Relaxed structures: Im-3m Li(111) on P4/mbm Nb3B2(110)

4 cells of Li(111) on 3 of Nb3B2(110), with [1-21] along [1-10]; the film is strained by +3.0% and +0.4% in the plane and −0.5% along its normal. The learned potential PET-MAD placed the film on the substrate, for up to three pairs of terminations. DFT then relaxed up to 6 Å on each side of the interface, with the rest of the substrate held and the rest of the film rigid, and the same atoms of each slab alone.

The interface (B36Li48Nb54), relaxed in r2SCAN+rVV10:
138
Lattice="0 8.761 0 -9.867 0 0 0 0 38.4" pbc="T T F"
Nb -8.22 2.193 7.527
Nb -4.931 2.193 7.527
Nb -1.642 2.193 7.527
Nb -6.577 0.032 7.876
Nb -3.288 0.032 7.876
Nb 0 0.032 7.876
Nb -9.866 4.358 7.879
Nb -6.577 4.358 7.879
Nb -3.288 4.358 7.879
Nb -8.223 6.572 8.689
Nb -4.934 6.572 8.689
Nb -1.645 6.572 8.689
B -6.578 2.191 9.246
B -3.289 2.191 9.246
B 0 2.191 9.246
B -6.579 5.633 10.119
B -3.29 5.633 10.119
B -0.001 5.633 10.119
B -6.579 7.509 10.119
B -3.29 7.509 10.119
B -0.001 7.509 10.119
Nb -8.221 0.63 10.169
Nb -4.932 0.63 10.169
Nb -1.643 0.63 10.169
Nb -8.221 3.753 10.171
Nb -4.932 3.753 10.171
Nb -1.643 3.753 10.171
B -6.578 2.19 11.09
B -3.289 2.19 11.09
B 0 2.19 11.09
Nb -8.223 6.572 11.713
Nb -4.934 6.572 11.713
Nb -1.645 6.572 11.713
Nb -6.578 4.384 12.335
Nb -3.289 4.384 12.335
Nb 0 4.384 12.335
Nb -6.578 8.757 12.335
Nb -3.289 8.757 12.335
Nb 0 8.757 12.335
Nb -8.223 2.19 12.953
Nb -4.934 2.19 12.953
Nb -1.645 2.19 12.953
B -6.578 6.571 13.593
B -3.289 6.571 13.593
B 0 6.571 13.593
B -6.578 1.265 14.521
B -3.29 1.265 14.521
B 0 1.265 14.521
B -6.578 3.117 14.521
B -3.29 3.117 14.521
B 0 3.117 14.52
Nb -8.223 5.009 14.516
Nb -4.934 5.009 14.518
Nb -1.645 5.009 14.516
Nb -8.222 8.134 14.517
Nb -4.934 8.134 14.517
Nb -1.645 8.134 14.517
B -6.579 6.572 15.442
B -3.289 6.572 15.442
B -0.001 6.573 15.441
Nb -8.223 2.192 16.096
Nb -4.934 2.191 16.095
Nb -1.645 2.192 16.096
Nb -6.58 0.011 16.716
Nb -3.289 0.011 16.716
Nb -0.001 0.011 16.716
Nb -6.577 4.372 16.718
Nb -3.292 4.372 16.718
Nb -0.001 4.375 16.715
Nb -8.223 6.575 17.324
Nb -4.934 6.569 17.325
Nb -1.645 6.574 17.325
B -6.577 2.192 17.932
B -3.292 2.192 17.931
B -0.001 2.197 17.927
B -6.581 5.687 18.829
B -3.288 5.686 18.829
B 0 5.691 18.835
B -6.578 7.458 18.832
B -3.29 7.459 18.832
B -0.001 7.461 18.839
Nb -4.935 0.642 18.898
Nb -8.234 0.662 18.908
Nb -1.636 0.66 18.907
Nb -8.222 3.741 18.895
Nb -4.935 3.726 18.918
Nb -1.648 3.741 18.896
B -6.58 2.187 19.687
B -3.292 2.186 19.686
B -0.002 2.213 19.686
Li -8.209 6.563 20.13
Li -4.934 6.558 20.111
Li -1.659 6.561 20.133
Li -0.002 4.566 21.092
Li -9.865 8.451 21.145
Li -6.618 8.627 21.069
Li -3.25 8.632 21.07
Li -6.573 4.54 21.185
Li -3.305 4.536 21.208
Li -8.199 2.259 21.445
Li -1.688 2.261 21.433
Li -4.942 2.136 21.547
Li -4.951 7.004 22.768
Li -7.972 6.455 23.119
Li -1.96 6.49 23.115
Li -0.062 1.139 23.435
Li -6.966 0.477 23.887
Li -3.036 0.496 23.899
Li -0.067 4.301 23.858
Li -5.027 4.426 23.853
Li -2.514 3.278 24.742
Li -7.511 3.249 24.774
Li -0.058 7.552 25.089
Li -5.016 7.477 25.364
Li -5.012 1.733 26.061
Li -0.078 1.733 26.061
Li -7.479 6.114 26.061
Li -2.545 6.114 26.061
Li -7.474 0.262 26.931
Li -2.541 0.262 26.931
Li -5.007 4.643 26.931
Li -0.074 4.643 26.931
Li -7.472 3.175 28.05
Li -2.539 3.175 28.05
Li -5.005 7.556 28.05
Li -0.072 7.556 28.05
Li -5.006 1.707 29.09
Li -0.072 1.707 29.09
Li -7.473 6.087 29.09
Li -2.539 6.087 29.09
Li -7.471 0.231 29.741
Li -2.538 0.231 29.741
Li -5.004 4.611 29.741
Li -0.071 4.611 29.741
Li -7.47 3.127 31.028
Li -2.537 3.127 31.028
Li -5.003 7.508 31.028
Li -0.07 7.508 31.028

The strained slab of Im-3m Li(111) alone (Li48), relaxed in r2SCAN+rVV10:
48
Lattice="0 8.761 0 -9.867 0 0 0 0 24" pbc="T T F"
Li -5.037 1.907 6.393
Li -0.102 1.907 6.392
Li -7.511 6.271 6.392
Li -2.561 6.278 6.392
Li -7.502 0.413 7.611
Li -2.568 0.417 7.612
Li -5.034 4.801 7.614
Li -0.103 4.795 7.624
Li -7.498 3.319 8.307
Li -2.57 3.319 8.307
Li -5.033 7.702 8.306
Li -0.101 7.701 8.307
Li -5.031 1.843 9.411
Li -0.098 1.844 9.41
Li -7.498 6.224 9.41
Li -2.564 6.224 9.411
Li -7.495 0.351 10.466
Li -2.561 0.35 10.467
Li -5.029 4.731 10.467
Li -0.094 4.731 10.472
Li -7.492 3.249 11.387
Li -2.558 3.249 11.386
Li -5.025 7.63 11.386
Li -0.091 7.63 11.386
Li -5.022 1.775 12.522
Li -0.089 1.775 12.522
Li -7.489 6.155 12.522
Li -2.556 6.155 12.522
Li -7.484 0.304 13.392
Li -2.551 0.304 13.392
Li -5.018 4.684 13.392
Li -0.084 4.684 13.392
Li -7.482 3.217 14.511
Li -2.549 3.217 14.511
Li -5.016 7.597 14.511
Li -0.082 7.597 14.511
Li -5.016 1.748 15.551
Li -0.083 1.748 15.551
Li -7.483 6.129 15.551
Li -2.55 6.129 15.551
Li -7.481 0.272 16.202
Li -2.548 0.272 16.202
Li -5.015 4.653 16.202
Li -0.081 4.653 16.202
Li -7.48 3.169 17.489
Li -2.547 3.169 17.489
Li -5.014 7.549 17.489
Li -0.08 7.549 17.489

The interface (B36Li48Nb54), relaxed in r2SCAN+rVV10:
138
Lattice="0 8.761 0 -9.867 0 0 0 0 38.4" pbc="T T F"
Nb -6.578 4.365 7.282
Nb -3.289 4.365 7.282
Nb 0 4.365 7.282
Nb -8.223 6.494 7.916
Nb -4.934 6.494 7.916
Nb -1.645 6.494 7.916
B -6.577 2.279 8.596
B -3.288 2.279 8.596
B 0.001 2.279 8.596
Nb -8.22 0.73 9.261
Nb -4.931 0.73 9.261
Nb -1.642 0.73 9.261
B -6.579 5.634 9.345
B -3.29 5.634 9.345
B -0.001 5.634 9.345
B -6.579 7.468 9.341
B -3.29 7.468 9.341
B -0.001 7.468 9.341
Nb -8.22 3.777 9.41
Nb -4.931 3.777 9.41
Nb -1.642 3.777 9.41
B -9.866 2.168 10.328
B -6.577 2.168 10.328
B -3.288 2.168 10.328
Nb -8.222 6.563 10.908
Nb -4.933 6.563 10.908
Nb -1.644 6.563 10.908
Nb -9.866 0.004 11.473
Nb -6.577 0.004 11.473
Nb -3.288 0.004 11.473
Nb -6.578 4.384 11.553
Nb -3.289 4.384 11.553
Nb 0 4.384 11.553
Nb -8.223 2.178 12.158
Nb -4.934 2.178 12.158
Nb -1.645 2.178 12.158
B -6.578 6.571 12.781
B -3.289 6.571 12.781
B 0 6.571 12.781
B -6.578 1.265 13.706
B -3.289 1.265 13.706
B 0 1.265 13.706
B -6.578 3.115 13.706
B -3.289 3.115 13.706
B 0 3.115 13.706
Nb -8.223 5.006 13.706
Nb -4.934 5.006 13.706
Nb -1.645 5.006 13.706
Nb -8.223 8.136 13.706
Nb -4.934 8.136 13.706
Nb -1.645 8.136 13.706
B -9.865 6.578 14.628
B -6.58 6.579 14.628
B -3.289 6.579 14.626
Nb -8.222 2.19 15.27
Nb -4.936 2.189 15.267
Nb -1.642 2.188 15.268
Nb -6.578 0.001 15.92
Nb 0.001 0.001 15.92
Nb -9.863 4.387 15.9
Nb -6.581 4.387 15.899
Nb -3.289 4.388 15.894
Nb -3.289 8.759 15.916
Nb -8.222 6.567 16.505
Nb -4.935 6.566 16.492
Nb -1.642 6.566 16.492
B -6.577 2.194 17.132
B -3.289 2.19 17.113
B 0 2.192 17.136
Nb -8.222 0.678 18.067
Nb -4.932 0.667 18.071
Nb -1.647 0.667 18.074
Nb -8.221 3.779 18.117
Nb -4.937 3.773 18.098
Nb -1.638 3.772 18.099
B -9.861 5.645 18.111
B -6.582 5.644 18.106
B -3.288 5.634 18.1
B -9.859 7.492 18.099
B -6.583 7.49 18.102
B -3.291 7.49 18.081
B -9.862 2.224 18.924
B -6.577 2.223 18.918
B -3.289 2.231 18.875
Nb -4.925 6.545 19.516
Nb -1.653 6.559 19.511
Nb -8.219 6.549 19.572
Li -6.612 0.149 20.271
Li -9.826 0.164 20.269
Nb -6.519 4.51 20.272
Nb -3.263 4.521 20.319
Nb -0.081 4.509 20.284
Li -3.306 0.018 20.351
Li -4.828 2.189 20.512
Li -1.748 2.155 20.522
Li -8.199 2.253 20.616
Li -5.949 7.194 22.075
Li -0.601 7.251 22.051
Li -3.256 6.596 22.315
Li -8.219 5.699 22.433
Li -5.971 1.81 22.733
Li -0.374 1.965 22.688
Li -8.165 8.755 23.049
Li -3.091 0.527 23.093
Li -5.421 4.77 23.16
Li -1.007 4.839 23.237
Li -3.183 3.253 23.539
Li -8.076 3.348 23.98
Li -5.439 8.083 24.526
Li -0.805 8.059 24.558
Li -3.132 6.279 25.238
Li -8.031 6.416 25.223
Li -0.765 2.212 25.44
Li -5.479 2.224 25.452
Li -8.046 0.625 26.323
Li -3.113 0.625 26.323
Li -5.58 5.006 26.323
Li -0.646 5.006 26.323
Li -8.042 3.534 27.192
Li -3.108 3.534 27.192
Li -5.575 7.915 27.192
Li -0.641 7.915 27.192
Li -5.573 2.067 28.312
Li -0.639 2.067 28.312
Li -8.04 6.448 28.312
Li -3.106 6.448 28.312
Li -8.04 0.599 29.351
Li -3.107 0.599 29.351
Li -5.574 4.979 29.351
Li -0.64 4.979 29.351
Li -8.039 3.503 30.002
Li -3.105 3.503 30.002
Li -5.572 7.884 30.002
Li -0.638 7.884 30.002
Li -5.571 2.019 31.289
Li -0.637 2.019 31.289
Li -8.038 6.4 31.289
Li -3.104 6.4 31.289

The interface (B36Li48Nb54), relaxed in r2SCAN+rVV10:
138
Lattice="0 8.761 0 -9.867 0 0 0 0 38.4" pbc="T T F"
B -9.864 2.192 7.27
B -6.575 2.192 7.27
B -3.286 2.192 7.27
Nb -8.219 0.683 7.896
Nb -4.93 0.683 7.896
Nb -1.641 0.683 7.896
Nb -8.221 3.697 7.895
Nb -4.932 3.697 7.895
Nb -1.643 3.697 7.895
B -9.866 5.697 8.112
B -6.577 5.697 8.112
B -3.288 5.697 8.112
B -9.866 7.45 8.112
B -6.577 7.45 8.112
B -3.288 7.45 8.112
B -6.578 2.19 8.97
B -3.289 2.19 8.97
B 0 2.19 8.97
Nb -8.221 6.57 9.496
Nb -4.932 6.57 9.496
Nb -1.643 6.57 9.496
Nb -9.866 0.019 10.113
Nb -6.577 0.019 10.113
Nb -3.288 0.019 10.113
Nb -9.866 4.362 10.114
Nb -6.577 4.362 10.114
Nb -3.288 4.362 10.114
Nb -8.222 2.191 10.753
Nb -4.933 2.191 10.753
Nb -1.644 2.191 10.753
B -6.578 6.571 11.414
B -3.289 6.571 11.414
B 0 6.571 11.414
B -6.578 1.265 12.323
B -3.289 1.265 12.323
B 0 1.265 12.323
B -6.578 3.115 12.323
B -3.289 3.115 12.323
B 0 3.115 12.323
Nb -8.223 5.006 12.323
Nb -4.934 5.006 12.323
Nb -1.645 5.006 12.323
Nb -8.223 8.136 12.323
Nb -4.934 8.136 12.323
Nb -1.645 8.136 12.323
B -6.578 6.571 13.248
B -3.289 6.571 13.248
B 0 6.571 13.248
Nb -8.223 2.19 13.888
Nb -4.934 2.19 13.888
Nb -1.645 2.19 13.888
Nb -6.579 4.39 14.516
Nb -3.289 4.39 14.516
Nb 0 4.39 14.516
Nb -6.579 8.752 14.516
Nb -3.289 8.751 14.516
Nb 0 8.752 14.516
Nb -8.223 6.571 15.13
Nb -4.935 6.571 15.128
Nb -1.644 6.571 15.127
B -6.579 2.19 15.771
B -3.29 2.19 15.772
B 0 2.19 15.77
Nb -8.223 0.626 16.697
Nb -4.935 0.628 16.697
Nb -1.645 0.628 16.697
Nb -8.223 3.754 16.697
Nb -4.935 3.753 16.697
Nb -1.645 3.752 16.698
B -9.864 5.639 16.736
B -6.582 5.641 16.738
B -3.29 5.637 16.732
B -9.864 7.501 16.735
B -6.582 7.502 16.736
B -3.29 7.503 16.731
B -6.578 2.19 17.608
B -3.289 2.191 17.61
B -0.002 2.19 17.607
Nb -8.223 6.574 18.203
Nb -4.931 6.571 18.182
Nb -1.647 6.568 18.177
Nb -6.57 0.035 18.966
Nb -3.288 0.031 18.967
Nb -0.014 0.033 18.967
Nb -6.574 4.342 18.97
Nb -3.295 4.348 18.97
Nb -0.003 4.343 18.968
Nb -8.227 2.187 19.335
Nb -4.933 2.186 19.352
Nb -1.646 2.188 19.355
Li -3.237 6.59 20.904
Li -6.363 6.58 21.097
Li -0.228 6.582 21.106
Li -8.211 4.58 21.438
Li -8.227 8.597 21.386
Li -1.674 4.292 21.512
Li -1.71 0.08 21.609
Li -4.91 4.366 21.566
Li -4.872 8.754 21.59
Li -6.653 2.256 21.861
Li -9.731 2.206 21.962
Li -3.352 2.222 21.979
Li -3.262 5.519 23.618
Li -0.009 0.054 23.838
Li -6.608 0.393 23.759
Li -9.821 4.539 23.811
Li -8.092 6.718 23.753
Li -6.627 4.175 24.006
Li -3.319 8.534 24.213
Li -1.777 2.635 24.43
Li -4.501 2.549 24.753
Li -8.439 2.215 25.226
Li -5.625 6.651 25.229
Li -1.11 6.584 25.406
Li -5.953 0.692 26.417
Li -1.02 0.692 26.417
Li -8.42 5.072 26.417
Li -3.486 5.072 26.417
Li -5.949 3.601 27.286
Li -1.015 3.601 27.286
Li -8.415 7.981 27.286
Li -3.482 7.981 27.286
Li -8.414 2.134 28.406
Li -3.48 2.134 28.406
Li -5.947 6.514 28.406
Li -1.013 6.514 28.406
Li -5.947 0.665 29.445
Li -1.014 0.665 29.445
Li -8.414 5.046 29.445
Li -3.481 5.046 29.445
Li -5.946 3.57 30.096
Li -1.012 3.57 30.096
Li -8.412 7.95 30.096
Li -3.479 7.95 30.096
Li -8.411 2.086 31.383
Li -3.478 2.086 31.383
Li -5.945 6.466 31.383
Li -1.011 6.466 31.383
